Relaxed structures: Pm-3m ScAl3(100) on Fm-3m HgF2(110)

4 cells of ScAl3(100) on 3 of HgF2(110), with [011] along [001]; the film is strained by +1.8% and −4.0% in the plane and +0.7% along its normal. The learned potential PET-MAD placed the film on the substrate, for up to three pairs of terminations. DFT then relaxed up to 6 Å on each side of the interface, with the rest of the substrate held and the rest of the film rigid, and the same atoms of each slab alone.

The interface (36 Al, 72 F, 36 Hg and 12 Sc atoms), relaxed in r2SCAN+rVV10:
156
Lattice="0 5.54 0 -11.7521 0 0 0 0 48" pbc="T T F"
F -11.363 1.44 6.776
F -7.446 1.44 6.776
F -3.529 1.44 6.776
F -8.228 4.096 6.784
F -4.311 4.096 6.784
F -0.393 4.096 6.784
Hg -9.794 2.766 6.896
Hg -5.877 2.766 6.896
Hg -1.959 2.766 6.896
Hg -7.839 5.534 8.831
Hg -3.922 5.534 8.831
Hg -0.005 5.534 8.831
F -9.604 1.333 8.904
F -5.686 1.333 8.904
F -1.769 1.333 8.904
F -9.986 4.19 8.91
F -6.069 4.19 8.91
F -2.151 4.19 8.91
F -11.682 1.396 10.86
F -7.764 1.396 10.86
F -3.847 1.396 10.86
Hg -9.792 2.77 10.864
Hg -5.875 2.77 10.864
Hg -1.957 2.77 10.864
F -7.906 4.145 10.863
F -3.988 4.145 10.863
F -0.071 4.145 10.863
Hg -7.835 0 12.814
Hg -3.917 0 12.814
Hg 0 0 12.814
F -9.793 1.385 12.814
F -5.876 1.385 12.814
F -1.959 1.385 12.814
F -9.793 4.155 12.814
F -5.876 4.155 12.814
F -1.959 4.155 12.814
F -7.835 1.385 14.773
F -3.917 1.385 14.773
F 0 1.385 14.773
Hg -9.793 2.77 14.773
Hg -5.876 2.77 14.773
Hg -1.959 2.77 14.773
F -7.835 4.155 14.773
F -3.917 4.155 14.773
F 0 4.155 14.773
Hg -7.835 0 16.731
Hg -3.917 0 16.731
Hg 0 0 16.731
F -9.793 1.385 16.731
F -5.876 1.385 16.731
F -1.959 1.385 16.731
F -9.793 4.155 16.731
F -5.876 4.155 16.731
F -1.959 4.155 16.731
F -7.835 1.385 18.69
F -3.917 1.385 18.69
F 0 1.385 18.69
Hg -9.793 2.77 18.69
Hg -5.876 2.77 18.69
Hg -1.959 2.77 18.69
F -7.835 4.155 18.69
F -3.917 4.155 18.69
F 0 4.155 18.69
Hg -7.835 0 20.649
Hg -3.917 0 20.649
Hg 0 0 20.649
F -9.793 1.385 20.649
F -5.876 1.385 20.649
F -1.959 1.385 20.649
F -9.793 4.155 20.649
F -5.876 4.155 20.649
F -1.959 4.155 20.649
F -7.835 1.385 22.607
F -3.917 1.385 22.607
F 0 1.385 22.607
Hg -9.793 2.77 22.607
Hg -5.876 2.77 22.607
Hg -1.959 2.77 22.607
F -7.835 4.155 22.607
F -3.917 4.155 22.607
F 0 4.155 22.607
Hg -7.766 0.034 24.506
Hg -0.046 0.097 24.515
F -1.973 1.445 24.546
F -9.766 4.252 24.528
F -5.82 1.297 24.56
F -2.039 4.243 24.631
Hg -3.948 5.512 24.568
F -9.734 1.421 24.676
F -5.922 4.055 24.735
Hg -9.621 3.097 26.35
F -11.716 4.242 26.42
Hg -2.037 2.819 26.469
Hg -6.189 2.641 26.613
F -3.65 1.108 26.711
F -0.209 1.485 26.671
F -8 4.935 26.744
F -3.995 3.919 26.819
F -9.397 1.699 27.891
Hg -11.216 0.058 28.24
Hg -7.216 0.992 28.541
Hg -4.329 5.47 28.531
F -1.81 4.039 28.685
F -9.054 3.914 29.291
F -11.349 2.804 29.481
F -1.552 0.848 29.828
F -5.941 3.471 29.8
F -3.373 2.455 29.906
Al -10.566 4.166 30.272
Sc -2.169 4.389 30.527
Sc -11.244 1.307 30.845
Sc -5.28 1.608 30.783
Sc -7.804 4.211 30.832
Al -8.17 1.399 31.089
Al -5.028 4.429 31.091
Al -2.37 1.631 31.202
Al -9.594 0.018 32.84
Al -9.656 2.869 32.784
Al -0.818 2.933 32.846
Al -6.615 0.111 32.954
Al -0.857 0.068 32.955
Al -3.671 0.189 32.966
Al -6.618 2.858 33.001
Al -3.778 2.976 32.996
Sc -11.064 1.48 34.917
Al -8.144 1.463 34.968
Sc -5.207 1.484 35.029
Al -2.252 1.498 34.979
Al -11.087 4.25 34.976
Sc -8.163 4.234 34.957
Al -5.211 4.255 35.036
Sc -2.263 4.266 35.028
Al -9.612 0.091 37.047
Al -6.675 0.094 37.047
Al -3.736 0.091 37.047
Al -0.799 0.094 37.047
Al -9.613 2.864 37.047
Al -6.674 2.861 37.047
Al -3.737 2.864 37.047
Al -0.798 2.861 37.047
Sc -11.084 1.478 39.079
Al -8.145 1.477 39.148
Sc -5.208 1.478 39.079
Al -2.269 1.477 39.148
Al -11.083 4.247 39.148
Sc -8.146 4.248 39.079
Al -5.207 4.247 39.148
Sc -2.27 4.248 39.079
Al -9.613 0.094 41.207
Al -6.677 0.094 41.203
Al -3.737 0.094 41.207
Al -0.801 0.094 41.203
Al -9.615 2.864 41.203
Al -6.675 2.864 41.207
Al -3.739 2.864 41.203
Al -0.799 2.864 41.207

The strained slab of Pm-3m ScAl3(100) alone (36 Al and 12 Sc atoms), relaxed in r2SCAN+rVV10:
48
Lattice="0 5.54 0 -11.7521 0 0 0 0 24" pbc="T T F"
Sc -11.086 1.505 6.787
Sc -5.21 1.505 6.787
Sc -8.148 4.275 6.788
Sc -2.272 4.275 6.787
Al -8.149 1.505 6.93
Al -2.272 1.505 6.93
Al -11.086 4.275 6.93
Al -5.21 4.275 6.93
Al -9.617 0.12 8.864
Al -6.679 0.12 8.864
Al -3.741 0.12 8.864
Al -0.803 0.12 8.864
Al -9.617 2.89 8.864
Al -6.679 2.89 8.864
Al -3.741 2.89 8.864
Al -0.803 2.89 8.864
Sc -11.086 1.505 10.943
Sc -5.21 1.504 10.943
Sc -8.148 4.275 10.943
Sc -2.272 4.274 10.943
Al -8.148 1.505 10.953
Al -2.272 1.505 10.953
Al -11.086 4.275 10.953
Al -5.21 4.274 10.953
Al -9.616 0.118 13.002
Al -6.679 0.121 13.001
Al -3.74 0.118 13.002
Al -0.803 0.121 13.001
Al -9.617 2.891 13.001
Al -6.678 2.888 13.002
Al -3.741 2.891 13.001
Al -0.802 2.888 13.002
Sc -11.088 1.505 15.034
Sc -5.212 1.505 15.034
Sc -8.15 4.274 15.034
Sc -2.274 4.274 15.034
Al -8.149 1.504 15.103
Al -2.273 1.504 15.103
Al -11.087 4.274 15.103
Al -5.211 4.274 15.103
Al -9.617 0.121 17.161
Al -6.681 0.121 17.157
Al -3.741 0.121 17.161
Al -0.805 0.121 17.157
Al -9.619 2.891 17.157
Al -6.679 2.891 17.161
Al -3.743 2.891 17.157
Al -0.803 2.891 17.161

The interface (36 Al, 72 F, 36 Hg and 12 Sc atoms), relaxed in r2SCAN+rVV10:
156
Lattice="0 5.54 0 -11.7521 0 0 0 0 48" pbc="T T F"
F -11.363 1.44 6.804
F -7.446 1.44 6.804
F -3.529 1.44 6.804
F -8.228 4.096 6.812
F -4.311 4.096 6.812
F -0.393 4.096 6.812
Hg -9.794 2.766 6.924
Hg -5.877 2.766 6.924
Hg -1.959 2.766 6.924
F -9.604 1.333 8.931
F -5.686 1.333 8.931
F -1.769 1.333 8.931
F -9.986 4.19 8.938
F -6.069 4.19 8.938
F -2.151 4.19 8.938
Hg -7.839 5.534 8.859
Hg -3.922 5.534 8.859
Hg -0.005 5.534 8.859
F -11.682 1.396 10.888
F -7.764 1.396 10.888
F -3.847 1.396 10.888
Hg -9.792 2.77 10.892
Hg -5.875 2.77 10.892
Hg -1.957 2.77 10.892
F -7.906 4.145 10.891
F -3.988 4.145 10.891
F -0.071 4.145 10.891
Hg -7.835 0 12.842
Hg -3.917 0 12.842
Hg 0 0 12.842
F -9.793 1.385 12.842
F -5.876 1.385 12.842
F -1.959 1.385 12.842
F -9.793 4.155 12.842
F -5.876 4.155 12.842
F -1.959 4.155 12.842
F -7.835 1.385 14.801
F -3.917 1.385 14.801
F 0 1.385 14.801
Hg -9.793 2.77 14.801
Hg -5.876 2.77 14.801
Hg -1.959 2.77 14.801
F -7.835 4.155 14.801
F -3.917 4.155 14.801
F 0 4.155 14.801
Hg -7.835 0 16.759
Hg -3.917 0 16.759
Hg 0 0 16.759
F -9.793 1.385 16.759
F -5.876 1.385 16.759
F -1.959 1.385 16.759
F -9.793 4.155 16.759
F -5.876 4.155 16.759
F -1.959 4.155 16.759
F -7.835 1.385 18.718
F -3.917 1.385 18.718
F 0 1.385 18.718
Hg -9.793 2.77 18.718
Hg -5.876 2.77 18.718
Hg -1.959 2.77 18.718
F -7.835 4.155 18.718
F -3.917 4.155 18.718
F 0 4.155 18.718
Hg -7.835 0 20.677
Hg -3.917 0 20.677
Hg 0 0 20.677
F -9.793 1.385 20.677
F -5.876 1.385 20.677
F -1.959 1.385 20.677
F -9.793 4.155 20.677
F -5.876 4.155 20.677
F -1.959 4.155 20.677
F -7.835 1.385 22.635
F -3.917 1.385 22.635
F 0 1.385 22.635
Hg -9.793 2.77 22.635
Hg -5.876 2.77 22.635
Hg -1.959 2.77 22.635
F -7.835 4.155 22.635
F -3.917 4.155 22.635
F 0 4.155 22.635
Hg -3.919 0.03 24.534
F -1.976 1.298 24.523
Hg -11.735 0.007 24.569
Hg -7.872 0.102 24.59
F -9.738 1.471 24.599
F -5.978 4.221 24.576
F -5.885 1.434 24.708
F -1.913 4.102 24.677
F -9.785 4.254 24.657
F -11.631 1.306 26.537
Hg -2.213 2.768 26.5
Hg -5.838 3.077 26.468
Hg -9.861 2.895 26.586
F -4.162 4.71 26.585
F -7.807 4.399 26.727
F -11.664 4.12 26.793
F -8.155 1.592 26.9
F -5.601 1.406 27.735
Hg -0.442 0.226 28.439
Hg -7.573 0.163 28.61
Hg -3.319 1.56 28.575
F -9.897 1.564 29.291
F -9.924 4.237 29.271
F -5.076 4.177 29.646
F -6.955 2.765 29.678
F -0.529 2.906 29.736
F -2.57 4.347 29.722
Al -6.687 4.3 30.66
Al -0.987 4.366 30.717
Al -0.983 1.513 30.842
Al -6.854 1.428 30.896
Al -9.749 1.501 30.988
Al -9.704 4.274 30.959
Al -3.869 4.273 30.95
Al -3.853 1.491 31.059
Al -11.265 2.888 32.844
Sc -11.291 0.108 32.918
Al -8.293 0.107 32.886
Al -2.437 0.102 32.93
Al -5.382 2.911 32.879
Sc -5.389 0.131 32.973
Sc -8.279 2.888 32.963
Sc -2.417 2.881 33.031
Al -9.789 1.502 34.952
Al -6.841 1.507 34.987
Al -3.913 1.504 34.993
Al -0.964 1.491 34.985
Al -9.788 4.27 34.957
Al -6.844 4.277 34.985
Al -3.911 4.276 34.987
Al -0.953 4.267 34.991
Sc -11.254 0.117 37.023
Al -8.314 0.116 37.023
Sc -5.378 0.117 37.023
Al -2.438 0.116 37.023
Al -11.252 2.886 37.023
Sc -8.316 2.887 37.023
Al -5.376 2.886 37.023
Sc -2.439 2.887 37.023
Al -9.788 1.508 39.1
Al -6.847 1.506 39.101
Al -3.912 1.508 39.1
Al -0.97 1.506 39.101
Al -9.784 4.276 39.101
Al -6.85 4.278 39.1
Al -3.908 4.276 39.101
Al -0.974 4.278 39.1
Sc -11.258 0.121 41.126
Al -8.318 0.123 41.139
Sc -5.382 0.121 41.126
Al -2.442 0.123 41.139
Al -11.256 2.893 41.139
Sc -8.32 2.891 41.126
Al -5.38 2.893 41.139
Sc -2.444 2.891 41.126

The strained slab of Pm-3m ScAl3(100) alone (36 Al and 12 Sc atoms), relaxed in r2SCAN+rVV10:
48
Lattice="0 5.54 0 -11.7521 0 0 0 0 24" pbc="T T F"
Al -9.797 1.514 6.848
Al -6.859 1.514 6.847
Al -3.921 1.514 6.848
Al -0.983 1.514 6.847
Al -9.797 4.284 6.847
Al -6.859 4.284 6.848
Al -3.921 4.284 6.847
Al -0.983 4.284 6.848
Sc -11.266 0.128 8.946
Al -8.328 0.128 8.901
Sc -5.39 0.128 8.946
Al -2.452 0.128 8.901
Al -11.266 2.898 8.901
Sc -8.328 2.898 8.946
Al -5.39 2.898 8.901
Sc -2.452 2.898 8.946
Al -9.797 1.513 10.991
Al -6.859 1.513 10.991
Al -3.921 1.513 10.991
Al -0.983 1.513 10.991
Al -9.797 4.283 10.991
Al -6.859 4.283 10.991
Al -3.921 4.283 10.991
Al -0.983 4.283 10.991
Sc -11.266 0.128 13.047
Al -8.326 0.127 13.046
Sc -5.39 0.128 13.047
Al -2.45 0.127 13.046
Al -11.264 2.897 13.046
Sc -8.328 2.898 13.047
Al -5.388 2.897 13.046
Sc -2.452 2.898 13.047
Al -9.8 1.519 15.123
Al -6.859 1.517 15.125
Al -3.924 1.519 15.123
Al -0.983 1.517 15.125
Al -9.797 4.287 15.125
Al -6.862 4.289 15.123
Al -3.921 4.287 15.125
Al -0.986 4.289 15.123
Sc -11.27 0.132 17.149
Sc -5.394 0.132 17.149
Sc -8.332 2.902 17.149
Sc -2.456 2.902 17.149
Al -8.331 0.134 17.162
Al -2.454 0.134 17.162
Al -11.269 2.904 17.162
Al -5.393 2.904 17.162
